Relaxed structures: Mg6MnAs2

A uniaxial stress strained Mg6MnAs2 along [0001]. Positive strain is tensile. Indices refer to the conventional cell of the ordered crystal (P-62m). The atoms and the rest of the lattice relaxed, so that the only stress is the imposed one.

Mg6MnAs2 (P-62m), spin-polarized, relaxed in PBEsol (VASP):
{"group": "P-62m", "cell": {"a": 7.163, "c": 3.985}, "sites": [["As", "2d", "1/3", "2/3", 0.5], ["Mg", "3f", 0, 0.4027, 0], ["Mg", "3g", 0, 0.7436, 0.5], ["Mn", "1a", 0, 0, 0]]}

Mg6MnAs2 (P-62m), spin-polarized, relaxed in TPSS (VASP):
{"group": "P-62m", "cell": {"a": 7.239, "c": 4.005}, "sites": [["As", "2d", "1/3", "2/3", 0.5], ["Mg", "3f", 0, 0.4022, 0], ["Mg", "3g", 0, 0.7423, 0.5], ["Mn", "1a", 0, 0, 0]]}

Mg6MnAs2 (P-62m), spin-polarized, relaxed in TM (VASP):
{"group": "P-62m", "cell": {"a": 7.159, "c": 3.95}, "sites": [["As", "2d", "1/3", "2/3", 0.5], ["Mg", "3f", 0, 0.4041, 0], ["Mg", "3g", 0, 0.7409, 0.5], ["Mn", "1a", 0, 0, 0]]}

Mg6MnAs2 (P-62m), -1.5% uniaxial strain along [0001], spin-polarized, relaxed in PBEsol (VASP) (doubtful: differences from other cells or methods may come from unequal k-meshes, smearings or other settings):
{"group": "P-62m", "cell": {"a": 7.196, "c": 3.925}, "sites": [["As", "2d", "1/3", "2/3", 0.5], ["Mg", "3f", 0, 0.4014, 0], ["Mg", "3g", 0, 0.7423, 0.5], ["Mn", "1a", 0, 0, 0]]}

Mg6MnAs2 (P-62m), -1.5% uniaxial strain along [0001], spin-polarized, relaxed in TPSS (VASP):
{"group": "P-62m", "cell": {"a": 7.273, "c": 3.943}, "sites": [["As", "2d", "1/3", "2/3", 0.5], ["Mg", "3f", 0, 0.4009, 0], ["Mg", "3g", 0, 0.7407, 0.5], ["Mn", "1a", 0, 0, 0]]}

Mg6MnAs2 (P-62m), -1.5% uniaxial strain along [0001], spin-polarized, relaxed in TM (VASP):
{"group": "P-62m", "cell": {"a": 7.191, "c": 3.89}, "sites": [["As", "2d", "1/3", "2/3", 0.5], ["Mg", "3f", 0, 0.4025, 0], ["Mg", "3g", 0, 0.7393, 0.5], ["Mn", "1a", 0, 0, 0]]}

Mg6MnAs2 (P-62m), -0.75% uniaxial strain along [0001], spin-polarized, relaxed in PBEsol (VASP) (doubtful: differences from other cells or methods may come from unequal k-meshes, smearings or other settings):
{"group": "P-62m", "cell": {"a": 7.179, "c": 3.955}, "sites": [["As", "2d", "1/3", "2/3", 0.5], ["Mg", "3f", 0, 0.4021, 0], ["Mg", "3g", 0, 0.743, 0.5], ["Mn", "1a", 0, 0, 0]]}

Mg6MnAs2 (P-62m), -0.75% uniaxial strain along [0001], spin-polarized, relaxed in TPSS (VASP):
{"group": "P-62m", "cell": {"a": 7.256, "c": 3.973}, "sites": [["As", "2d", "1/3", "2/3", 0.5], ["Mg", "3f", 0, 0.4016, 0], ["Mg", "3g", 0, 0.7415, 0.5], ["Mn", "1a", 0, 0, 0]]}

Mg6MnAs2 (P-62m), -0.75% uniaxial strain along [0001], spin-polarized, relaxed in TM (VASP):
{"group": "P-62m", "cell": {"a": 7.174, "c": 3.92}, "sites": [["As", "2d", "1/3", "2/3", 0.5], ["Mg", "3f", 0, 0.4033, 0], ["Mg", "3g", 0, 0.7402, 0.5], ["Mn", "1a", 0, 0, 0]]}

Mg6MnAs2 (P-62m), +0.75% uniaxial strain along [0001], spin-polarized, relaxed in PBEsol (VASP):
{"group": "P-62m", "cell": {"a": 7.147, "c": 4.015}, "sites": [["As", "2d", "1/3", "2/3", 0.5], ["Mg", "3f", 0, 0.4033, 0], ["Mg", "3g", 0, 0.7443, 0.5], ["Mn", "1a", 0, 0, 0]]}

Mg6MnAs2 (P-62m), +0.75% uniaxial strain along [0001], spin-polarized, relaxed in TPSS (VASP):
{"group": "P-62m", "cell": {"a": 7.223, "c": 4.033}, "sites": [["As", "2d", "1/3", "2/3", 0.5], ["Mg", "3f", 0, 0.4029, 0], ["Mg", "3g", 0, 0.7431, 0.5], ["Mn", "1a", 0, 0, 0]]}

Mg6MnAs2 (P-62m), +0.75% uniaxial strain along [0001], spin-polarized, relaxed in TM (VASP):
{"group": "P-62m", "cell": {"a": 7.143, "c": 3.979}, "sites": [["As", "2d", "1/3", "2/3", 0.5], ["Mg", "3f", 0, 0.4048, 0], ["Mg", "3g", 0, 0.7418, 0.5], ["Mn", "1a", 0, 0, 0]]}

Mg6MnAs2 (P-62m), +1.5% uniaxial strain along [0001], spin-polarized, relaxed in PBEsol (VASP):
{"group": "P-62m", "cell": {"a": 7.132, "c": 4.045}, "sites": [["As", "2d", "1/3", "2/3", 0.5], ["Mg", "3f", 0, 0.4039, 0], ["Mg", "3g", 0, 0.745, 0.5], ["Mn", "1a", 0, 0, 0]]}

Mg6MnAs2 (P-62m), +1.5% uniaxial strain along [0001], spin-polarized, relaxed in TPSS (VASP):
{"group": "P-62m", "cell": {"a": 7.206, "c": 4.063}, "sites": [["As", "2d", "1/3", "2/3", 0.5], ["Mg", "3f", 0, 0.4036, 0], ["Mg", "3g", 0, 0.7439, 0.5], ["Mn", "1a", 0, 0, 0]]}

Mg6MnAs2 (P-62m), +1.5% uniaxial strain along [0001], spin-polarized, relaxed in TM (VASP):
{"group": "P-62m", "cell": {"a": 7.126, "c": 4.009}, "sites": [["As", "2d", "1/3", "2/3", 0.5], ["Mg", "3f", 0, 0.4056, 0], ["Mg", "3g", 0, 0.7427, 0.5], ["Mn", "1a", 0, 0, 0]]}

Mg6MnAs2 (P-62m), +1.5% uniaxial strain along [0001], other dimensions held, spin-polarized, relaxed in PBEsol (VASP):
{"group": "P-62m", "cell": {"a": 7.163, "c": 4.045}, "sites": [["As", "2d", "1/3", "2/3", 0.5], ["Mg", "3f", 0, 0.4032, 0], ["Mg", "3g", 0, 0.7445, 0.5], ["Mn", "1a", 0, 0, 0]]}

Mg6MnAs2 (P-62m), +1.5% uniaxial strain along [0001], other dimensions held, spin-polarized, relaxed in TPSS (VASP):
{"group": "P-62m", "cell": {"a": 7.24, "c": 4.063}, "sites": [["As", "2d", "1/3", "2/3", 0.5], ["Mg", "3f", 0, 0.4029, 0], ["Mg", "3g", 0, 0.7434, 0.5], ["Mn", "1a", 0, 0, 0]]}

Mg6MnAs2 (P-62m), +1.5% uniaxial strain along [0001], other dimensions held, spin-polarized, relaxed in TM (VASP):
{"group": "P-62m", "cell": {"a": 7.159, "c": 4.009}, "sites": [["As", "2d", "1/3", "2/3", 0.5], ["Mg", "3f", 0, 0.4049, 0], ["Mg", "3g", 0, 0.742, 0.5], ["Mn", "1a", 0, 0, 0]]}
